Relaxed structures from a DFT study of the reaction Si-CH3 + HF → Si-F + CH4 of one molecule with one Si-CH3 bond in organosilicate glass (SiCOH) with one methyl group to each Si (modelled as Si22C22O33H66)

They can include metastable forms, forms that only their symmetry keeps from distorting, and reference structures, such as a clean host or a free molecule. Many lattices were held, and may come from another functional. Learned potentials proposed many of the starting structures, and made any amorphous part.

A cell of the film with the gas or its products, at a minimum along the reaction's path (22 C, 1 F, 67 H, 33 O and 22 Si atoms), relaxed in r2SCAN+rVV10:
145
Lattice="11.7805 -0.0868 0.4694 -0.0951 12.0112 -0.5051 0.4679 -0.5009 11.1745" pbc="T T T"
O 1.015 5.579 0.061
O 0.855 10.676 0.309
C 10.506 0.204 0.58
H 10.986 1.186 0.607
H 10.027 3.235 0.697
Si 2.447 10.791 0.66
H 2.678 1.21 0.843
Si 2.476 5.715 0.781
H 7.909 9.411 0.753
H 9.39 4.868 0.949
H 5.486 8.811 0.926
O 2.699 7.278 1.144
C 8.772 8.848 1.119
H 7.114 11.652 1.18
O 6.956 2.846 1.325
H 4.182 0.53 1.427
C 3.096 0.488 1.55
C 9.639 3.927 1.451
H 10.132 -0.014 1.586
H 5.562 7.239 1.729
H 8.39 7.972 1.655
C 5.235 8.279 1.85
H 9.304 9.482 1.83
O 2.77 9.799 1.906
H 2.487 3.604 2.077
H 10.458 4.147 2.143
H 0.822 1.526 2.174
Si 3.411 8.321 2.187
C 6.705 11.754 2.191
H 5.629 2.699 2.303
C 2.607 4.67 2.287
Si 8.183 3.275 2.381
H 6.405 10.765 2.546
H 5.904 0.365 2.639
H 2.867 0.819 2.565
H 3.61 4.781 2.714
H 5.819 8.717 2.666
C 0.15 2.037 2.864
H 0.394 3.102 2.861
H 10.908 1.835 2.968
F 5.007 2.618 3.029
H 7.22 5.451 3.046
H 1.883 4.957 3.056
O 8.568 1.916 3.201
H 11.226 9.041 3.173
O 9.208 11.53 3.505
C 7.527 4.535 3.564
Si 8.026 0.514 3.822
C 3.03 7.862 3.937
H 9.724 8.484 3.935
H 6.672 4.15 4.127
H 1.949 7.79 4.101
C 10.626 9.084 4.09
H 3.394 11.274 4.149
H 3.476 6.898 4.2
H 8.309 4.802 4.286
H 4.591 0.64 4.495
Si 0.227 1.366 4.565
H 3.426 8.61 4.634
Si 10.247 10.827 4.551
O 11.629 11.679 4.559
H 11.202 8.616 4.895
H 4.14 4.813 5.031
H 7.427 8.941 4.985
H 0.526 5.032 5.1
C 4.036 0.031 5.214
O 7.348 0.786 5.278
O 1.668 1.626 5.254
H 1.354 9.901 5.394
H 6.593 10.432 5.443
H 4.657 11.545 5.37
C 7.086 9.54 5.839
O 10.834 2.006 5.89
H 5.451 5.584 5.945
C 4.505 5.041 6.038
O 9.572 10.913 6.041
C 1.009 5.053 6.084
H 1.658 5.933 6.111
Si 2.878 1.073 6.188
H 1.628 4.155 6.171
O 6.181 2.855 6.434
H 7.647 6.57 6.404
H 6.341 8.948 6.378
C 1.1 9.655 6.43
H 3.782 5.696 6.528
H 1.327 8.598 6.594
Si 7.161 1.597 6.656
O 3.589 2.405 6.787
Si 8.53 10.003 6.9
Si 4.78 3.485 6.976
H 11.8 9.697 7.019
O 8.57 2.108 7.22
Si 10.168 2.341 7.329
H 8.236 5.156 7.285
O 2.256 0.234 7.438
C 7.936 6.202 7.395
O 9.339 8.691 7.383
O 10.347 3.932 7.598
Si 1.989 10.768 7.593
O 10.768 6.527 7.703
O 6.478 0.633 7.778
Si 11.479 5.065 7.836
H 5.203 7.829 7.845
O 3.472 10.179 7.942
H 7.053 6.236 8.039
Si 9.332 7.214 8.056
O 8.073 10.857 8.219
H 10.759 0.283 8.518
H 1.423 7.718 8.513
O 4.901 3.803 8.569
C 10.881 1.355 8.7
H 11.949 1.554 8.837
H 2.779 6.62 8.85
C 5.376 8.222 8.851
H 7.58 3.811 9.009
H 6.457 8.316 9.002
O 1.16 10.964 8.976
Si 6.962 -0.142 9.125
Si 4.529 9.839 9.131
H 2.052 2.933 9.246
O 5.616 11.054 9.216
C 1.934 7.155 9.3
O 12.036 4.856 9.358
H 2.924 1.421 9.52
H 10.369 1.596 9.636
H 5.009 7.473 9.561
O 9.251 7.403 9.671
C 2.754 2.425 9.915
Si 4.32 3.384 10.032
C 7.927 3.747 10.043
H 9.015 3.651 10.021
H 2.333 7.866 10.026
Si 0.765 5.956 10.068
O 7.496 0.905 10.246
O 11.228 9.069 10.337
H 7.68 4.697 10.532
O 3.761 9.764 10.549
Si 12.064 10.411 10.73
O 5.466 2.506 10.797
H 2.259 2.342 10.889
Si 7.08 2.352 10.887
O 4.088 4.766 10.872
Si 10.276 7.854 10.861
H 10.12 -0.248 11.07
O 11.251 6.596 11.212

A cell of the film with the gas or its products, at a minimum along the reaction's path (22 C, 1 F, 67 H, 33 O and 22 Si atoms), relaxed in r2SCAN+rVV10:
145
Lattice="11.7805 -0.0868 0.4694 -0.0951 12.0112 -0.5051 0.4679 -0.5009 11.1745" pbc="T T T"
O 1.157 5.571 0.059
O 0.854 10.736 0.294
C 10.489 0.203 0.513
H 10.94 1.199 0.494
Si 2.697 5.627 0.614
H 7.81 9.2 0.586
Si 2.437 10.768 0.685
O 3.095 7.167 0.932
H 2.84 1.176 1.033
H 10.161 3.457 0.951
C 8.691 8.724 1.028
H 7.354 11.574 0.993
O 7.107 2.713 1.125
H 9.318 5.005 1.09
H 10.149 0.012 1.537
C 9.59 4.095 1.636
H 8.353 7.833 1.568
C 3.121 0.404 1.757
H 4.214 0.377 1.773
H 2.879 3.465 1.78
H 5.576 8.594 1.827
H 9.117 9.424 1.751
O 2.667 9.642 1.825
H 0.693 1.325 2.017
C 6.857 11.714 1.958
C 2.896 4.519 2.076
Si 3.205 8.157 2.235
H 6.112 0.383 2.292
Si 8.096 3.245 2.321
H 6.468 10.751 2.3
H 10.268 4.394 2.443
H 3.864 4.699 2.56
H 2.772 0.705 2.746
H 0.649 2.952 2.72
C 4.995 8.271 2.699
C 0.224 1.947 2.781
H 2.117 4.665 2.828
H 6.842 5.279 2.864
H 10.938 1.931 3.022
H 5.386 7.299 3.018
H 11.208 8.995 3.032
H 1.097 7.299 3.115
O 8.59 1.923 3.163
C 7.113 4.37 3.415
O 9.297 11.523 3.414
C 2.087 7.489 3.546
H 5.169 8.983 3.512
Si 8.095 0.465 3.678
H 6.188 3.897 3.759
H 9.707 8.454 3.805
H 2.458 6.552 3.967
C 10.624 9.029 3.959
H 3.357 10.767 4.165
H 7.676 4.669 4.306
H 4.71 -0.024 4.437
H 1.964 8.192 4.37
Si 0.397 1.249 4.466
Si 10.3 10.769 4.458
O 11.704 11.583 4.479
H 11.202 8.53 4.742
C 3.973 11.513 4.68
H 7.601 8.796 4.847
O 1.915 1.374 5.031
O 7.33 0.651 5.108
H 4.278 6.795 5.111
H 0.883 4.863 5.218
H 6.768 10.293 5.278
H 1.18 9.796 5.44
H 4.617 10.999 5.402
C 7.238 9.395 5.691
O 11.162 1.97 5.902
F 4.407 4.382 5.87
H 4.315 8.384 5.934
Si 2.997 0.72 6.05
O 9.643 10.841 5.958
C 4.335 7.302 6.071
H 6.466 8.811 6.192
O 6.352 2.794 6.285
C 1.223 4.807 6.258
H 7.732 6.524 6.348
H 1.684 3.823 6.397
H 2.002 5.561 6.397
Si 7.299 1.493 6.48
H 1.484 8.418 6.515
C 1.103 9.44 6.472
O 3.849 1.97 6.635
H 5.253 6.995 6.571
H 3.487 7.009 6.691
Si 4.874 3.182 6.795
Si 8.626 9.883 6.803
O 8.75 1.982 6.931
H 8.33 5.091 7.191
H 11.819 9.322 7.195
O 2.246 0.029 7.314
Si 10.317 2.24 7.254
C 8.045 6.138 7.325
O 9.478 8.607 7.322
O 6.617 0.571 7.627
O 10.447 3.823 7.596
O 10.893 6.412 7.6
Si 1.997 10.608 7.577
Si 11.581 4.953 7.863
H 7.18 6.168 7.994
Si 9.468 7.118 7.978
O 3.491 10.057 7.951
O 8.086 10.705 8.109
H 6.195 8.254 8.202
O 4.903 3.681 8.319
H 10.775 0.155 8.461
H 1.428 7.672 8.496
C 10.889 1.224 8.665
H 7.791 3.702 8.831
H 2.806 6.609 8.847
H 11.944 1.411 8.889
O 1.162 10.903 8.935
Si 7.041 -0.212 8.989
H 2.119 2.749 9.131
H 4.927 7.399 9.101
C 5.547 8.299 9.079
O 5.627 11.106 9.09
Si 4.577 9.858 9.151
C 1.954 7.137 9.291
H 3.032 1.252 9.372
O 12.03 4.823 9.432
H 10.303 1.462 9.557
O 9.412 7.273 9.597
C 2.862 2.256 9.768
Si 4.412 3.245 9.819
C 8.046 3.675 9.894
H 9.136 3.636 9.972
H 2.348 7.869 10
H 6.197 8.272 9.962
O 7.648 0.827 10.067
Si 0.826 5.93 10.103
H 7.714 4.625 10.332
O 11.237 9.043 10.37
O 5.594 2.403 10.551
O 4.177 4.649 10.603
O 3.788 9.884 10.557
Si 7.21 2.265 10.725
Si 12.062 10.407 10.706
H 2.413 2.164 10.764
Si 10.324 7.783 10.85
H 10.086 -0.297 11.026
O 11.342 6.585 11.293

A cell of the film after the reaction, with the volatile product taken out (21 C, 1 F, 63 H, 33 O and 22 Si atoms), relaxed in r2SCAN+rVV10:
140
Lattice="11.7805 -0.0868 0.4694 -0.0951 12.0112 -0.5051 0.4679 -0.5009 11.1745" pbc="T T T"
O 1.058 5.46 0.07
O 0.885 10.611 0.261
C 10.514 0.124 0.547
H 10.968 1.119 0.545
H 7.892 9.285 0.638
Si 2.472 10.686 0.635
Si 2.537 5.566 0.756
H 2.772 1.108 0.891
H 5.493 8.821 0.86
H 10.14 3.445 1.007
C 8.765 8.767 1.046
H 9.275 4.981 1.129
O 2.791 7.119 1.128
H 7.223 11.58 1.085
O 7.098 2.664 1.185
H 10.165 -0.084 1.564
C 3.118 0.365 1.614
H 4.212 0.388 1.587
H 5.654 7.227 1.603
H 8.4 7.898 1.605
C 9.56 4.081 1.685
H 9.257 9.445 1.746
C 5.289 8.247 1.77
O 2.766 9.649 1.852
H 2.575 3.436 2.016
H 0.763 1.43 2.059
Si 3.474 8.202 2.147
C 6.751 11.76 2.056
C 2.703 4.498 2.247
H 6.045 0.474 2.398
Si 8.079 3.215 2.378
H 6.31 10.826 2.414
H 10.234 4.4 2.487
H 2.795 0.667 2.614
H 5.878 8.679 2.586
H 3.712 4.616 2.661
C 0.149 1.956 2.792
H 0.434 3.012 2.792
H 10.886 1.808 2.946
H 6.797 5.237 2.948
H 1.993 4.764 3.035
H 11.217 8.954 3.041
O 8.585 1.898 3.219
O 9.221 11.463 3.436
C 7.082 4.321 3.48
Si 8.051 0.459 3.749
H 6.164 3.83 3.818
H 9.734 8.383 3.829
C 3.148 7.727 3.906
C 10.634 8.99 3.968
H 2.075 7.606 4.094
H 3.411 11.026 4.122
H 3.641 6.781 4.159
H 7.642 4.613 4.375
H 4.669 0.334 4.455
Si 0.279 1.247 4.474
Si 10.262 10.726 4.457
O 11.653 11.566 4.46
H 3.524 8.488 4.599
H 11.229 8.523 4.759
H 7.491 8.801 4.867
O 1.761 1.457 5.1
C 4.066 -0.221 5.179
O 7.324 0.679 5.194
H 0.821 5.056 5.177
H 1.371 9.717 5.364
H 6.637 10.27 5.355
H 4.651 11.29 5.37
C 7.14 9.375 5.733
O 10.95 1.891 5.869
O 9.6 10.785 5.954
Si 2.908 0.878 6.092
F 4.459 4.599 6.109
H 1.671 3.935 6.247
C 1.185 4.915 6.202
H 6.402 8.763 6.258
O 6.223 2.778 6.369
H 1.949 5.677 6.391
H 7.632 6.474 6.409
C 1.093 9.502 6.401
Si 7.206 1.504 6.569
H 1.305 8.447 6.596
O 3.652 2.196 6.693
Si 8.566 9.856 6.808
Si 4.8 3.285 6.933
H 11.792 9.556 6.963
O 8.628 2.028 7.078
H 8.301 5.044 7.204
O 2.23 0.092 7.34
Si 10.225 2.234 7.274
O 9.394 8.567 7.322
C 7.989 6.08 7.366
Si 1.973 10.642 7.544
O 10.433 3.818 7.55
O 10.839 6.407 7.637
O 6.52 0.55 7.69
Si 11.554 4.953 7.839
H 5.169 7.719 7.812
O 3.459 10.074 7.906
Si 9.401 7.089 8.001
H 7.143 6.072 8.058
O 8.07 10.712 8.109
H 10.698 0.161 8.49
O 4.873 3.69 8.486
H 1.472 7.612 8.535
C 10.854 1.229 8.67
H 11.925 1.388 8.832
H 2.816 6.494 8.845
C 5.39 8.14 8.797
H 7.706 3.677 8.9
H 6.477 8.251 8.887
O 1.153 10.888 8.922
Si 6.991 -0.257 9.025
Si 4.54 9.755 9.079
O 5.622 10.975 9.113
H 2.078 2.778 9.227
C 1.982 7.033 9.31
H 2.976 1.268 9.448
O 12.019 4.764 9.396
H 5.073 7.404 9.544
H 10.328 1.493 9.592
O 9.341 7.273 9.617
C 2.802 2.263 9.868
Si 4.359 3.239 9.975
C 7.983 3.631 9.955
H 9.075 3.583 10.011
H 2.397 7.731 10.04
O 7.563 0.776 10.127
Si 0.799 5.854 10.09
O 11.257 8.987 10.306
H 7.668 4.575 10.418
O 3.803 9.712 10.516
O 5.537 2.37 10.681
Si 12.08 10.338 10.692
H 2.328 2.148 10.848
Si 7.158 2.217 10.796
O 4.122 4.614 10.819
Si 10.32 7.761 10.829
H 10.113 -0.359 11.055
O 11.313 6.535 11.242

A cell of the film after the reaction, with the volatile product taken out (21 C, 1 F, 63 H, 33 O and 22 Si atoms), relaxed in r2SCAN+rVV10:
140
Lattice="11.7805 -0.0868 0.4694 -0.0951 12.0112 -0.5051 0.4679 -0.5009 11.1745" pbc="T T T"
O 1.051 5.465 0.072
O 0.871 10.64 0.262
C 10.491 0.128 0.52
H 10.942 1.125 0.522
H 7.885 9.303 0.626
Si 2.456 10.706 0.647
Si 2.534 5.572 0.75
H 2.783 1.125 0.916
H 5.485 8.814 0.882
H 10.144 3.475 1.042
C 8.747 8.774 1.043
O 2.794 7.127 1.114
H 7.232 11.613 1.078
O 7.1 2.685 1.191
H 9.273 5.009 1.155
H 10.132 -0.079 1.534
C 3.109 0.377 1.644
H 4.203 0.388 1.634
H 8.367 7.908 1.594
C 9.553 4.109 1.713
H 5.659 7.256 1.697
C 5.27 8.275 1.81
H 9.236 9.445 1.75
O 2.736 9.653 1.854
H 0.746 1.41 2.048
H 2.566 3.443 2.008
C 6.759 11.777 2.051
C 2.71 4.502 2.239
Si 3.449 8.209 2.151
H 6.044 0.483 2.402
Si 8.071 3.236 2.391
H 6.329 10.834 2.398
H 10.218 4.427 2.525
H 2.773 0.681 2.638
H 3.726 4.609 2.638
H 5.828 8.752 2.622
C 0.147 1.952 2.781
H 0.446 3.003 2.769
H 10.88 1.815 2.945
H 2.014 4.774 3.039
H 6.776 5.249 2.964
H 11.206 8.97 3.03
O 8.58 1.917 3.23
O 9.226 11.48 3.43
C 7.061 4.331 3.492
Si 8.053 0.473 3.75
H 6.143 3.834 3.82
H 9.731 8.395 3.829
C 3.103 7.717 3.901
C 10.63 9.002 3.962
H 2.03 7.583 4.078
H 3.416 11.04 4.113
H 3.604 6.774 4.151
H 7.613 4.619 4.394
H 4.679 0.346 4.462
Si 0.278 1.256 4.47
Si 10.26 10.737 4.455
O 11.652 11.576 4.468
H 3.465 8.476 4.605
H 11.235 8.536 4.747
H 7.466 8.767 4.919
O 1.76 1.465 5.097
C 4.068 -0.211 5.178
O 7.328 0.679 5.199
H 0.824 5.067 5.18
H 1.383 9.72 5.358
H 6.641 10.269 5.358
H 4.647 11.295 5.372
C 7.133 9.379 5.766
O 10.949 1.913 5.856
O 9.594 10.797 5.95
Si 2.906 0.885 6.09
F 4.461 4.605 6.112
H 1.666 3.939 6.248
C 1.186 4.922 6.205
H 6.388 8.799 6.318
O 6.219 2.777 6.367
H 1.954 5.678 6.397
H 7.681 6.473 6.369
C 1.106 9.5 6.394
Si 7.208 1.509 6.571
H 1.324 8.446 6.587
O 3.645 2.204 6.694
Si 8.57 9.872 6.819
Si 4.798 3.287 6.933
H 11.804 9.548 6.957
O 8.63 2.038 7.076
H 8.299 5.058 7.228
O 2.231 0.094 7.337
Si 10.227 2.25 7.264
C 7.999 6.102 7.35
O 9.407 8.588 7.332
O 10.429 3.835 7.543
Si 1.977 10.644 7.541
O 10.845 6.422 7.637
O 6.526 0.558 7.698
Si 11.553 4.965 7.84
H 5.192 7.726 7.846
O 3.465 10.082 7.912
H 7.131 6.129 8.013
Si 9.407 7.105 7.999
O 8.088 10.732 8.122
H 10.72 0.179 8.477
O 4.876 3.688 8.486
H 1.459 7.609 8.529
C 10.868 1.248 8.657
H 11.939 1.415 8.815
C 5.378 8.141 8.841
H 7.703 3.692 8.904
H 2.811 6.508 8.868
O 1.146 10.885 8.914
Si 7 -0.245 9.034
H 6.461 8.236 8.978
Si 4.539 9.768 9.093
O 5.633 10.977 9.117
H 2.088 2.759 9.209
C 1.967 7.045 9.318
O 12.012 4.773 9.398
H 2.985 1.256 9.469
H 10.345 1.51 9.581
O 9.338 7.276 9.617
H 5.017 7.407 9.57
C 2.805 2.258 9.868
Si 4.358 3.241 9.975
C 7.984 3.645 9.958
H 9.076 3.595 10.011
H 2.366 7.757 10.043
O 7.565 0.791 10.137
Si 0.788 5.86 10.096
O 11.255 8.986 10.314
H 7.673 4.59 10.422
O 3.794 9.746 10.527
O 5.538 2.382 10.689
Si 12.069 10.345 10.685
H 2.319 2.162 10.846
Si 7.159 2.233 10.803
O 4.112 4.62 10.808
Si 10.311 7.764 10.834
H 10.097 -0.359 11.019
O 11.3 6.535 11.252

A cell of the film after the gas was taken out (22 C, 66 H, 33 O and 22 Si atoms), relaxed in r2SCAN+rVV10:
143
Lattice="11.7805 -0.0868 0.4694 -0.0951 12.0112 -0.5051 0.4679 -0.5009 11.1745" pbc="T T T"
O 1.094 5.566 0.029
O 0.866 10.767 0.301
C 10.471 0.217 0.545
H 10.911 1.219 0.549
Si 2.563 5.68 0.734
H 7.921 9.318 0.747
Si 2.451 10.82 0.677
H 5.497 8.937 0.922
H 2.82 1.241 0.971
O 2.814 7.236 1.103
C 8.811 8.798 1.113
H 7.271 11.713 1.103
O 7.229 2.724 1.23
H 10.24 3.609 1.17
H 9.322 5.113 1.274
H 10.114 0.004 1.559
C 3.134 0.477 1.686
H 4.228 0.465 1.672
H 5.671 7.375 1.728
H 8.473 7.912 1.661
C 9.616 4.218 1.833
C 5.272 8.391 1.844
H 9.318 9.465 1.812
O 2.725 9.757 1.875
H 2.556 3.564 2.027
H 0.778 1.485 2.107
C 2.71 4.625 2.241
Si 3.446 8.316 2.156
H 6.083 0.577 2.437
H 6.365 10.924 2.417
Si 8.137 3.303 2.461
C 6.893 -0.143 2.584
H 3.73 4.727 2.633
H 2.809 0.774 2.687
H 10.251 4.55 2.663
H 5.815 8.868 2.666
C 0.161 2.039 2.816
H 0.45 3.092 2.783
H 10.901 1.882 2.962
H 2.015 4.919 3.034
H 6.755 5.28 2.979
H 11.285 9.061 3.116
O 8.629 1.995 3.321
C 7.062 4.377 3.521
O 9.257 11.537 3.46
Si 8.087 0.539 3.797
H 6.157 3.838 3.824
C 3.068 7.828 3.9
H 9.798 8.479 3.89
C 10.691 9.094 4.036
H 1.99 7.711 4.056
H 3.553 6.881 4.161
H 3.428 11.229 4.18
H 7.576 4.686 4.438
H 4.672 0.553 4.523
Si 0.27 1.376 4.52
Si 10.292 10.828 4.507
O 11.668 11.691 4.532
H 3.429 8.586 4.605
H 11.281 8.635 4.837
H 7.495 8.876 4.919
H 4.097 4.88 5.118
H 0.534 4.987 5.063
C 4.072 -0.012 5.242
O 7.353 0.71 5.243
O 1.737 1.622 5.165
H 1.363 9.899 5.383
H 6.635 10.353 5.378
H 4.662 11.503 5.432
C 7.144 9.468 5.773
O 10.912 2.027 5.878
C 1.033 5.019 6.04
H 5.454 5.594 6.007
H 1.685 5.897 6.049
O 9.603 10.894 5.992
H 1.653 4.121 6.127
C 4.514 5.045 6.116
Si 2.896 1.066 6.161
O 6.181 2.807 6.341
H 6.41 8.864 6.314
H 7.688 6.57 6.396
C 1.146 9.625 6.421
Si 7.184 1.569 6.595
H 1.452 8.586 6.567
H 3.814 5.671 6.675
O 3.6 2.395 6.772
Si 8.57 9.965 6.842
Si 4.819 3.445 6.97
H 11.841 9.587 7.029
O 8.595 2.12 7.117
Si 10.192 2.335 7.296
H 8.264 5.154 7.285
O 9.405 8.674 7.341
O 2.22 0.242 7.39
C 7.977 6.204 7.388
O 10.382 3.919 7.602
Si 1.987 10.784 7.577
O 6.511 0.621 7.731
O 10.819 6.509 7.684
Si 11.526 5.045 7.814
H 5.168 7.859 7.861
O 3.483 10.242 7.947
H 7.099 6.254 8.037
Si 9.388 7.205 8.035
O 8.079 10.806 8.152
H 10.738 0.255 8.476
H 1.473 7.726 8.502
O 5.015 3.695 8.562
C 10.855 1.325 8.673
H 11.919 1.522 8.838
O 0.337 4.937 8.856
H 2.851 6.658 8.852
C 5.371 8.265 8.856
O 1.144 10.988 8.948
H 7.768 3.798 8.978
H 6.457 8.36 8.973
Si 7.007 -0.154 9.072
Si 4.541 9.894 9.132
H 2.191 2.786 9.245
O 5.649 11.088 9.199
C 1.988 7.171 9.293
H 3.093 1.304 9.578
H 10.319 1.556 9.598
O 9.312 7.408 9.647
H 5.026 7.527 9.588
C 2.896 2.317 9.939
Si 4.444 3.31 10.039
C 8.048 3.742 10.032
Si 0.832 5.948 10.043
H 2.361 7.889 10.027
O 7.601 0.892 10.149
H 9.14 3.689 10.086
O 11.269 9.073 10.355
H 7.737 4.683 10.505
O 3.778 9.849 10.555
Si 12.065 10.448 10.717
O 5.607 2.49 10.828
O 4.163 4.717 10.824
H 2.389 2.249 10.907
Si 7.229 2.32 10.862
Si 10.328 7.84 10.851
H 10.078 -0.28 11.043
O 11.312 6.582 11.181
